Relaxed structures: β-Al1.5In0.25Ga0.25O3/β-AlGaO3 on β-AlGaO3(010)

Each layer is strained to the substrate's lattice, and an alloy is one ordered cell. In a superlattice, the layers' middles were held while the interfaces relaxed.

Bulk beta-Al1.5In0.25Ga0.25O3, strained in its (010) plane (Al1.5In0.25Ga0.25O3), relaxed in r2SCAN:
{"group": "Pm", "cell": {"a": 5.714, "b": 2.999, "c": 12.012, "beta": 103.57}, "sites": [["Al", "1a", 0.2972, 0, 0.0812], ["Al", "1a", 0.3418, 0, 0.6679], ["Al", "1a", 0.7077, 0, 0.9065], ["Al", "1b", 0.1604, 0.5, 0.844], ["Al", "1b", 0.7972, 0.5, 0.6075], ["Al", "1b", 0.8483, 0.5, 0.1446], ["Ga", "1b", 0.202, 0.5, 0.4196], ["In", "1a", 0.6616, 0, 0.3427], ["O", "1a", 0.0493, 0, 0.1454], ["O", "1a", 0.2339, 0, 0.5087], ["O", "1a", 0.3947, 0, 0.8295], ["O", "1a", 0.6102, 0, 0.1551], ["O", "1a", 0.7643, 0, 0.5267], ["O", "1a", 0.9519, 0, 0.839], ["O", "1b", 0.1098, 0.5, 0.6816], ["O", "1b", 0.2633, 0.5, 0.0008], ["O", "1b", 0.4113, 0.5, 0.3298], ["O", "1b", 0.5463, 0.5, 0.669], ["O", "1b", 0.7405, 0.5, 0.9856], ["O", "1b", 0.9084, 0.5, 0.3149]]}

A superlattice of the two layers (35 Al, 17 Ga, 4 In and 84 O atoms), relaxed in r2SCAN:
140
Lattice="5.714 0 0 -2.8961 11.6772 0 0 0 20.8272" pbc="T T T"
Al 4.263 0.971 0.04
O 0.128 1.775 0.013
O 2.682 1.836 0.014
Al -0.079 7.754 0.019
O 0.122 9.648 0.023
O 2.612 9.737 0.029
Ga -1.486 10.591 0.028
O 2.808 6.082 0.125
O 4.225 0.011 1.519
Al 1.274 1.734 1.525
O 1.438 3.68 1.486
O 4.311 3.817 1.487
Ga 0.042 4.879 1.498
Al 2.868 7.099 1.546
O -1.237 7.806 1.514
O 1.281 7.936 1.529
Al 1.449 9.844 1.521
O -1.456 11.567 1.57
Al 4.243 0.962 3.012
O 0.119 1.726 3.015
O 2.666 1.823 3.016
In 2.912 4.007 2.988
O 0.094 5.929 2.994
O 2.834 6.142 3.026
Al -0.067 7.787 3.004
O 0.082 9.684 3.001
O 2.642 9.782 3.005
Al -1.49 10.577 3.016
O 4.212 0.01 4.499
Al 1.274 1.688 4.499
O 1.411 3.677 4.499
O 4.293 3.851 4.499
Ga 0.028 4.9 4.499
Al 2.871 7.094 4.499
O -1.236 7.813 4.499
O 1.293 7.959 4.499
Al 1.461 9.855 4.499
O -1.454 11.509 4.499
Al 4.244 0.948 5.998
O 0.128 1.697 5.998
O 2.665 1.811 5.998
In 2.899 4.002 5.998
O 0.097 5.941 5.998
O 2.831 6.15 5.998
Al -0.071 7.8 5.998
O 0.082 9.686 5.998
O 2.639 9.798 5.998
Al -1.489 10.586 5.998
O 4.217 0.009 7.496
Al 1.283 1.715 7.489
O 1.434 3.685 7.519
O 4.291 3.846 7.517
Ga 0.037 4.888 7.498
Al 2.868 7.095 7.484
O -1.234 7.803 7.498
O 1.286 7.951 7.494
Al 1.461 9.847 7.498
O -1.453 11.525 7.492
O 2.814 6.128 8.95
Al 4.261 0.973 8.973
O 0.126 1.776 8.994
O 2.682 1.845 8.996
O 0.058 5.882 9.029
Al -0.087 7.756 9.007
O 0.073 9.66 9.006
O 2.648 9.786 8.983
Al -1.484 10.588 8.98
In 2.937 4.017 9.059
O -1.437 11.597 10.423
O 1.328 11.665 10.431
Al 1.318 1.776 10.468
Ga 0.004 4.829 10.54
Al 2.849 6.992 10.481
O -1.271 7.758 10.497
O 1.29 7.903 10.48
Al 1.459 9.821 10.469
O 1.499 3.736 10.617
O 4.183 3.879 10.71
Ga 4.275 1.03 11.946
O 2.792 5.876 11.869
O 0.198 1.835 11.967
O 2.694 2.014 11.982
Al 2.893 3.964 12.032
O 0.059 5.902 12.004
Al -0.093 7.738 11.971
O 0.117 9.634 11.966
O 2.615 9.754 11.959
Ga -1.481 10.602 11.955
Al 1.355 1.843 13.439
Ga 2.839 6.888 13.42
O -1.265 7.765 13.448
Al 1.463 9.806 13.449
O -1.413 11.674 13.439
O 1.338 11.653 13.446
O 1.559 3.795 13.45
O 4.066 3.94 13.475
Ga -0.03 4.785 13.451
O 1.256 7.889 13.451
Ga 4.291 1.063 14.924
O 0.191 1.925 14.924
O 2.702 2.046 14.924
Al 2.91 3.967 14.924
O 2.789 5.82 14.924
O 0.029 5.857 14.924
Al -0.092 7.71 14.924
O 0.116 9.631 14.924
O 2.627 9.752 14.924
Ga -1.473 10.615 14.924
O 1.477 0.019 16.4
Al 1.356 1.872 16.4
O 1.564 3.793 16.4
O 4.075 3.913 16.4
Ga -0.025 4.776 16.4
Ga 2.843 6.901 16.4
O -1.258 7.764 16.4
O 1.253 7.885 16.4
Al 1.462 9.806 16.4
O 1.341 11.659 16.4
Al 2.901 3.954 17.815
O 0.055 5.904 17.84
Ga 4.277 1.04 17.897
O 0.19 1.862 17.868
O 2.693 2.02 17.865
O 2.791 5.84 17.913
Al -0.082 7.74 17.866
O 0.12 9.646 17.865
O 2.618 9.746 17.882
Ga -1.482 10.601 17.862
O 4.19 3.881 19.136
O 1.503 3.741 19.227
Ga 0.009 4.831 19.299
Al 1.313 1.794 19.361
Ga 2.852 6.99 19.358
O -1.234 7.806 19.352
O 1.244 7.917 19.352
Al 1.454 9.825 19.362
O -1.433 11.635 19.357
O 1.337 11.665 19.409
In 2.949 3.992 20.78
O 0.052 5.886 20.805
